Relaxed structures from a DFT study of a single Cu adatom on bare RuO2(110)

They can include metastable forms and reference structures, such as a clean host or a free molecule. Learned potentials proposed many of the starting structures, and made any amorphous part.

A clean slab (72 O and 36 Ru atoms, net moment 10.3 μB), relaxed in r2SCAN+rVV10 with the first 36 atoms held:
108
Lattice="11.253 0 0 -4.1649 10.4539 0 0 0 24.3" pbc="T T F"
O 0 0 2
O 8.684 1.742 2
O 6.114 3.484 2
O 3.544 5.227 2
O 0.975 6.969 2
O -1.595 8.711 2
O 2.367 0.725 3.229
Ru 4.342 0.871 3.229
Ru 9.968 0.871 3.229
O 6.316 1.017 3.229
O -0.202 2.467 3.229
Ru 1.772 2.613 3.229
Ru 7.399 2.613 3.229
O 3.747 2.759 3.229
O 8.481 4.21 3.229
Ru -0.797 4.356 3.229
Ru 4.829 4.356 3.229
O 1.177 4.502 3.229
O 5.912 5.952 3.229
Ru 2.259 6.098 3.229
Ru 7.886 6.098 3.229
O -1.393 6.244 3.229
O 3.342 7.694 3.229
Ru -0.31 7.84 3.229
Ru 5.316 7.84 3.229
O 7.291 7.986 3.229
O 0.772 9.437 3.229
Ru -2.88 9.582 3.229
Ru 2.747 9.582 3.229
O 4.721 9.728 3.229
O 0 0 4.457
O 8.684 1.742 4.457
O 6.114 3.484 4.457
O 3.544 5.227 4.457
O 0.975 6.969 4.457
O -1.595 8.711 4.457
O 4.342 0.871 5.101
O 1.772 2.613 5.101
O -0.797 4.356 5.101
O 7.886 6.098 5.101
O 5.316 7.84 5.101
O 2.747 9.582 5.101
Ru 5.627 0 6.327
Ru 3.057 1.742 6.327
Ru 0.487 3.484 6.327
Ru -2.082 5.227 6.327
Ru 6.601 6.969 6.327
Ru 4.032 8.711 6.327
Ru 0 0 6.417
O 1.974 0.146 6.38
O 6.709 1.596 6.38
Ru 8.684 1.742 6.417
O -0.595 1.888 6.38
O 4.14 3.339 6.38
Ru 6.114 3.484 6.417
O 8.088 3.63 6.38
O 1.57 5.081 6.38
Ru 3.544 5.227 6.417
O 5.519 5.372 6.38
O -1 6.823 6.38
Ru 0.975 6.969 6.417
O 2.949 7.115 6.38
O 7.684 8.566 6.38
Ru -1.595 8.711 6.417
O 0.379 8.857 6.38
O 5.114 10.308 6.38
O 4.342 0.871 7.566
O 1.772 2.613 7.566
O -0.797 4.356 7.566
O 7.886 6.098 7.566
O 5.316 7.84 7.566
O 2.747 9.582 7.566
O 0 0 8.343
O 8.684 1.742 8.343
O 6.114 3.484 8.343
O 3.544 5.227 8.343
O 0.975 6.969 8.343
O -1.595 8.711 8.343
Ru 4.342 0.871 9.419
Ru 1.772 2.613 9.419
Ru -0.797 4.356 9.419
Ru 7.886 6.098 9.419
Ru 5.316 7.84 9.419
Ru 2.747 9.582 9.419
O 2.381 0.744 9.611
O 6.303 0.998 9.611
O -0.189 2.487 9.611
O 3.734 2.74 9.611
O 8.494 4.229 9.611
O 1.164 4.482 9.611
O 5.924 5.971 9.611
O -1.406 6.225 9.611
O 3.355 7.714 9.611
O 7.278 7.967 9.611
O 0.785 9.456 9.611
O 4.708 9.709 9.611
Ru 9.968 0.871 9.662
Ru 7.399 2.613 9.662
Ru 4.829 4.356 9.662
Ru 2.259 6.098 9.662
Ru -0.31 7.84 9.662
Ru -2.88 9.582 9.662
O 0 0 10.776
O 8.684 1.742 10.776
O 6.114 3.484 10.776
O 3.544 5.227 10.776
O 0.975 6.969 10.776
O -1.595 8.711 10.776

A clean slab (72 O and 36 Ru atoms, net moment 6.9 μB), relaxed in rev-vdW-DF2 with the first 36 atoms held:
108
Lattice="11.253 0 0 -4.1649 10.4539 0 0 0 24.3" pbc="T T F"
O 0 0 2
O 8.684 1.742 2
O 6.114 3.484 2
O 3.544 5.227 2
O 0.975 6.969 2
O -1.595 8.711 2
O 2.367 0.725 3.229
Ru 4.342 0.871 3.229
Ru 9.968 0.871 3.229
O 6.316 1.017 3.229
O -0.202 2.467 3.229
Ru 1.772 2.613 3.229
Ru 7.399 2.613 3.229
O 3.747 2.759 3.229
O 8.481 4.21 3.229
Ru -0.797 4.356 3.229
Ru 4.829 4.356 3.229
O 1.177 4.502 3.229
O 5.912 5.952 3.229
Ru 2.259 6.098 3.229
Ru 7.886 6.098 3.229
O -1.393 6.244 3.229
O 3.342 7.694 3.229
Ru -0.31 7.84 3.229
Ru 5.316 7.84 3.229
O 7.291 7.986 3.229
O 0.772 9.437 3.229
Ru -2.88 9.582 3.229
Ru 2.747 9.582 3.229
O 4.721 9.728 3.229
O 0 0 4.457
O 8.684 1.742 4.457
O 6.114 3.484 4.457
O 3.544 5.227 4.457
O 0.975 6.969 4.457
O -1.595 8.711 4.457
O 4.342 0.871 5.123
O 1.772 2.613 5.123
O -0.797 4.356 5.123
O 7.886 6.098 5.123
O 5.316 7.84 5.123
O 2.747 9.582 5.123
Ru 5.627 0 6.343
Ru 3.057 1.742 6.343
Ru 0.487 3.484 6.343
Ru -2.082 5.227 6.343
Ru 6.601 6.969 6.343
Ru 4.032 8.711 6.343
Ru 0 0 6.425
O 1.97 0.139 6.397
O 6.714 1.603 6.397
Ru 8.684 1.742 6.425
O -0.6 1.881 6.397
O 4.144 3.346 6.397
Ru 6.114 3.484 6.425
O 8.084 3.623 6.397
O 1.575 5.088 6.397
Ru 3.544 5.227 6.425
O 5.514 5.365 6.397
O -0.995 6.83 6.397
Ru 0.975 6.969 6.425
O 2.944 7.108 6.397
O 7.688 8.573 6.397
Ru -1.595 8.711 6.425
O 0.375 8.85 6.397
O 5.119 10.315 6.397
O 4.342 0.871 7.577
O 1.772 2.613 7.577
O -0.797 4.356 7.577
O 7.886 6.098 7.577
O 5.316 7.84 7.577
O 2.747 9.582 7.577
O 0 0 8.363
O 8.684 1.742 8.363
O 6.114 3.484 8.363
O 3.544 5.227 8.363
O 0.975 6.969 8.363
O -1.595 8.711 8.363
Ru 4.342 0.871 9.456
Ru 1.772 2.613 9.456
Ru -0.797 4.356 9.456
Ru 7.886 6.098 9.456
Ru 5.316 7.84 9.456
Ru 2.747 9.582 9.456
O 2.383 0.747 9.607
O 6.301 0.995 9.607
O -0.187 2.49 9.607
O 3.732 2.737 9.607
O 8.496 4.232 9.607
O 1.162 4.479 9.607
O 5.927 5.974 9.607
O -1.408 6.221 9.607
O 3.357 7.717 9.607
O 7.276 7.964 9.607
O 0.787 9.459 9.607
O 4.706 9.706 9.607
Ru 9.968 0.871 9.678
Ru 7.399 2.613 9.678
Ru 4.829 4.356 9.678
Ru 2.259 6.098 9.678
Ru -0.31 7.84 9.678
Ru -2.88 9.582 9.678
O 0 0 10.778
O 8.684 1.742 10.778
O 6.114 3.484 10.778
O 3.544 5.227 10.778
O 0.975 6.969 10.778
O -1.595 8.711 10.778

A clean slab (72 O and 36 Ru atoms, net moment 8 μB), relaxed in RPBE with the first 36 atoms held:
108
Lattice="11.253 0 0 -4.1649 10.4539 0 0 0 24.3" pbc="T T F"
O 0 0 2
O 8.684 1.742 2
O 6.114 3.484 2
O 3.544 5.227 2
O 0.975 6.969 2
O -1.595 8.711 2
O 2.367 0.725 3.229
Ru 4.342 0.871 3.229
Ru 9.968 0.871 3.229
O 6.316 1.017 3.229
O -0.202 2.467 3.229
Ru 1.772 2.613 3.229
Ru 7.399 2.613 3.229
O 3.747 2.759 3.229
O 8.481 4.21 3.229
Ru -0.797 4.356 3.229
Ru 4.829 4.356 3.229
O 1.177 4.502 3.229
O 5.912 5.952 3.229
Ru 2.259 6.098 3.229
Ru 7.886 6.098 3.229
O -1.393 6.244 3.229
O 3.342 7.694 3.229
Ru -0.31 7.84 3.229
Ru 5.316 7.84 3.229
O 7.291 7.986 3.229
O 0.772 9.437 3.229
Ru -2.88 9.582 3.229
Ru 2.747 9.582 3.229
O 4.721 9.728 3.229
O 0 0 4.457
O 8.684 1.742 4.457
O 6.114 3.484 4.457
O 3.544 5.227 4.457
O 0.975 6.969 4.457
O -1.595 8.711 4.457
O 4.342 0.871 5.145
O 1.772 2.613 5.145
O -0.797 4.356 5.145
O 7.886 6.098 5.145
O 5.316 7.84 5.145
O 2.747 9.582 5.145
Ru 5.627 0 6.389
O 1.97 0.14 6.443
O 6.713 1.603 6.443
Ru 3.057 1.742 6.389
O -0.599 1.882 6.443
O 4.144 3.345 6.443
Ru 0.487 3.484 6.389
O 8.084 3.624 6.443
O 1.574 5.087 6.443
Ru -2.082 5.227 6.389
O 5.514 5.366 6.443
O -0.996 6.829 6.443
Ru 6.601 6.969 6.389
O 2.945 7.109 6.443
O 7.688 8.572 6.443
Ru 4.032 8.711 6.389
O 0.375 8.851 6.443
O 5.118 10.314 6.443
Ru 0 0 6.478
Ru 8.684 1.742 6.478
Ru 6.114 3.484 6.478
Ru 3.544 5.227 6.478
Ru 0.975 6.969 6.478
Ru -1.595 8.711 6.478
O 4.342 0.871 7.652
O 1.772 2.613 7.652
O -0.797 4.356 7.652
O 7.886 6.098 7.652
O 5.316 7.84 7.652
O 2.747 9.582 7.652
O 0 0 8.443
O 8.684 1.742 8.443
O 6.114 3.484 8.443
O 3.544 5.227 8.443
O 0.975 6.969 8.443
O -1.595 8.711 8.443
Ru 4.342 0.871 9.545
Ru 1.772 2.613 9.545
Ru -0.797 4.356 9.545
Ru 7.886 6.098 9.545
Ru 5.316 7.84 9.545
Ru 2.747 9.582 9.545
O 2.383 0.748 9.724
O 6.301 0.994 9.724
O -0.187 2.49 9.724
O 3.731 2.736 9.724
O 8.497 4.232 9.724
O 1.161 4.479 9.724
O 5.927 5.975 9.724
O -1.408 6.221 9.724
O 3.357 7.717 9.724
O 7.275 7.963 9.724
O 0.788 9.459 9.724
O 4.706 9.706 9.724
Ru 9.968 0.871 9.796
Ru 7.399 2.613 9.796
Ru 4.829 4.356 9.796
Ru 2.259 6.098 9.796
Ru -0.31 7.84 9.796
Ru -2.88 9.582 9.796
O 0 0 10.915
O 8.684 1.742 10.915
O 6.114 3.484 10.915
O 3.544 5.227 10.915
O 0.975 6.969 10.915
O -1.595 8.711 10.915
